Relaxed structures: FrCs2I3Cl6

In FrCs2I3Cl6, every Cl atom was replaced by F or Br. Each began in the structure of FrCs2I3Cl6, and the atoms and the lattice relaxed within its symmetry.

FrCs2I3F6 (C2/m), relaxed in PBEsol:
{"group": "C2/m", "cell": {"a": 14.031, "b": 6.041, "c": 7.759, "beta": 101.65}, "sites": [["Cs", "4i", 0.1661, 0.5, 0.6663], ["F", "4i", 0.0302, 0.5, 0.2397], ["F", "4i", 0.1374, 0, 0.4334], ["F", "4i", 0.197, 0, 0.9004], ["Fr", "2a", 0, 0, 0], ["I", "2c", 0, 0, 0.5], ["I", "4i", 0.1667, 0.5, 0.1695]]}

FrCs2I3Br6 (C2/m), relaxed in PBEsol:
{"group": "C2/m", "cell": {"a": 17.6, "b": 6.456, "c": 8.606, "beta": 107.76}, "sites": [["Br", "4i", 0.0278, 0.5, 0.2401], ["Br", "4i", 0.1405, 0, 0.4349], ["Br", "4i", 0.1947, 0, 0.9042], ["Cs", "4i", 0.167, 0.5, 0.6677], ["Fr", "2a", 0, 0, 0], ["I", "2c", 0, 0, 0.5], ["I", "4i", 0.1665, 0.5, 0.1673]]}

FrCs2I3Br6 (C2/m), held on the lattice of FrCs2I3Cl6, relaxed in r2SCAN:
{"group": "C2/m", "cell": {"a": 17.05, "b": 6.384, "c": 8.466, "beta": 106.96}, "sites": [["Br", "4i", 0.023, 0.5, 0.2429], ["Br", "4i", 0.1449, 0, 0.4327], ["Br", "4i", 0.1908, 0, 0.9058], ["Cs", "4i", 0.1673, 0.5, 0.6677], ["Fr", "2a", 0, 0, 0], ["I", "2c", 0, 0, 0.5], ["I", "4i", 0.1659, 0.5, 0.1674]]}

FrCs2I3Br6 (C2/m), held on the lattice of FrCs2I3Cl6, relaxed in PBEsol:
{"group": "C2/m", "cell": {"a": 16.828, "b": 6.25, "c": 8.305, "beta": 107.28}, "sites": [["Br", "4i", 0.0223, 0.5, 0.2432], ["Br", "4i", 0.1458, 0, 0.4323], ["Br", "4i", 0.1898, 0, 0.9063], ["Cs", "4i", 0.1672, 0.5, 0.6678], ["Fr", "2a", 0, 0, 0], ["I", "2c", 0, 0, 0.5], ["I", "4i", 0.166, 0.5, 0.1672]]}
